Relaxed point defects in Cu3Al (Pmmn)

Each is one defect in a periodic cell, named by the atoms that it adds and removes. Nearby atoms may have rearranged, and its site needn't be the most stable one. Unless it was free, the lattice is the bulk crystal's, which may come from another functional.

Zn in place of one Cu atom (Al16Cu47Zn), relaxed in r2SCAN:
64
Lattice="8.3787 -5.1192 0 8.3787 5.1192 0 0 5.1192 8.9848" pbc="T T T"
Cu 9.426 -3.852 0.724
Al 5.239 -1.277 0.734
Al 9.426 -1.288 0.739
Al 13.613 -1.277 0.734
Cu 5.238 1.283 0.742
Cu 9.426 1.27 0.744
Cu 13.614 1.283 0.742
Al 9.426 3.808 0.673
Cu 7.328 -2.557 1.52
Cu 3.146 -0.01 1.518
Cu 7.329 -0.005 1.519
Cu 11.523 -0.005 1.519
Cu 3.145 2.563 1.52
Cu 7.334 2.566 1.519
Cu 11.518 2.566 1.519
Cu 7.327 5.109 1.518
Zn 9.426 5.128 2.943
Cu 9.426 -2.566 2.976
Cu 5.236 0.013 2.975
Cu 9.426 0.006 2.973
Cu 13.616 0.013 2.975
Cu 5.25 2.567 2.972
Cu 9.426 2.557 2.973
Cu 13.602 2.567 2.972
Cu 7.328 -1.269 3.748
Cu 3.145 3.851 3.748
Al 3.185 1.31 3.777
Al 7.335 1.287 3.758
Al 11.518 1.287 3.758
Cu 7.337 3.852 3.765
Cu 11.516 3.852 3.765
Al 7.289 6.429 3.777
Al 9.426 -1.289 5.214
Cu 5.249 1.282 5.242
Cu 9.426 1.271 5.231
Cu 13.603 1.282 5.242
Al 5.237 3.841 5.225
Al 13.615 3.841 5.225
Cu 9.426 6.384 5.217
Al 9.426 3.81 5.27
Cu 7.332 -0.007 6.01
Cu 3.145 2.567 6.014
Cu 7.33 2.563 6.016
Cu 11.522 2.563 6.016
Cu 3.142 5.112 6.01
Cu 7.331 5.117 6.015
Cu 11.521 5.117 6.015
Cu 7.329 7.686 6.014
Cu 9.426 7.659 7.444
Cu 9.426 -0.003 7.452
Cu 9.426 2.541 7.478
Cu 5.238 2.554 7.468
Cu 13.614 2.554 7.468
Cu 5.24 5.124 7.466
Cu 9.426 5.121 7.469
Cu 13.612 5.124 7.466
Cu 3.15 3.838 8.238
Cu 7.332 3.837 8.245
Cu 11.52 3.837 8.245
Cu 7.324 8.957 8.238
Al 7.329 1.275 8.253
Al 3.144 6.394 8.253
Al 7.333 6.399 8.256
Al 11.52 6.399 8.256

Zn in place of one Al atom (Al15Cu48Zn), relaxed in r2SCAN:
64
Lattice="8.3787 -5.1192 0 8.3787 5.1192 0 0 5.1192 8.9848" pbc="T T T"
Cu 9.426 -3.838 0.746
Al 5.232 -1.28 0.733
Zn 9.426 -1.28 0.743
Al 13.62 -1.28 0.733
Cu 5.237 1.28 0.743
Cu 9.426 1.279 0.746
Cu 13.615 1.28 0.743
Al 9.426 3.839 0.74
Cu 7.329 -2.557 1.514
Cu 3.14 -0.003 1.515
Cu 7.329 -0.003 1.514
Cu 11.523 -0.003 1.514
Cu 3.145 2.562 1.514
Cu 7.334 2.563 1.515
Cu 11.518 2.563 1.515
Cu 7.334 5.116 1.515
Cu 9.426 -2.563 2.982
Cu 5.234 0.005 2.975
Cu 9.426 0.003 2.982
Cu 13.618 0.005 2.975
Cu 5.239 2.555 2.975
Cu 9.426 2.553 2.981
Cu 13.613 2.555 2.975
Cu 9.426 5.125 2.981
Cu 7.333 -1.28 3.74
Cu 3.141 3.839 3.74
Cu 7.334 3.839 3.746
Cu 11.519 3.839 3.746
Al 3.143 1.281 3.758
Al 7.33 1.279 3.758
Al 11.522 1.279 3.758
Al 7.33 6.4 3.758
Al 9.426 -1.28 5.23
Cu 5.237 1.28 5.237
Cu 9.426 1.281 5.245
Cu 13.615 1.28 5.237
Al 5.237 3.839 5.224
Al 9.426 3.839 5.234
Al 13.615 3.839 5.224
Cu 9.426 6.398 5.245
Cu 7.332 -0.005 6.006
Cu 3.141 2.565 6.006
Cu 7.331 2.564 6.007
Cu 11.521 2.564 6.007
Cu 3.141 5.114 6.006
Cu 7.331 5.115 6.007
Cu 11.521 5.115 6.007
Cu 7.332 7.684 6.006
Cu 9.426 0.003 7.47
Cu 5.235 2.555 7.467
Cu 9.426 2.554 7.475
Cu 13.617 2.555 7.467
Cu 5.235 5.123 7.467
Cu 9.426 5.125 7.475
Cu 13.617 5.123 7.467
Cu 9.426 7.675 7.47
Al 7.33 1.28 8.249
Cu 3.138 3.839 8.24
Cu 7.329 3.839 8.237
Cu 11.523 3.839 8.237
Al 3.144 6.399 8.249
Al 7.33 6.399 8.249
Al 11.522 6.399 8.249
Cu 7.335 8.959 8.24
